Relaxed crystal structures

Li2CuIn2 (R-3m), relaxed in r2SCAN:
{"group": "R-3m", "cell": {"a": 4.499, "c": 14.511}, "sites": [["Li", "6c", 0, 0, 0.1916], ["Cu", "3a", 0, 0, 0], ["In", "6c", 0, 0, 0.3951]]}

Li2AgIn2 (R-3m), relaxed in r2SCAN:
{"group": "R-3m", "cell": {"a": 4.685, "c": 14.734}, "sites": [["Li", "6c", 0, 0, 0.1956], ["Ag", "3a", 0, 0, 0], ["In", "6c", 0, 0, 0.3986]]}

Li2AgGa2 (R-3m), relaxed in r2SCAN:
{"group": "R-3m", "cell": {"a": 4.391, "c": 13.674}, "sites": [["Li", "6c", 0, 0, 0.2032], ["Ag", "3a", 0, 0, 0], ["Ga", "6c", 0, 0, 0.4033]]}

Li2CuGa2 (R-3m), relaxed in r2SCAN:
{"group": "R-3m", "cell": {"a": 4.174, "c": 13.446}, "sites": [["Li", "6c", 0, 0, 0.1973], ["Cu", "3a", 0, 0, 0], ["Ga", "6c", 0, 0, 0.3953]]}

Na2CuIn2 (R-3m), relaxed in r2SCAN:
{"group": "R-3m", "cell": {"a": 4.671, "c": 16.965}, "sites": [["Na", "6c", 0, 0, 0.1914], ["Cu", "3a", 0, 0, 0], ["In", "6c", 0, 0, 0.3815]]}

Na2AgIn2 (R-3m), relaxed in r2SCAN:
{"group": "R-3m", "cell": {"a": 4.889, "c": 16.475}, "sites": [["Na", "6c", 0, 0, 0.1925], ["Ag", "3a", 0, 0, 0], ["In", "6c", 0, 0, 0.3873]]}
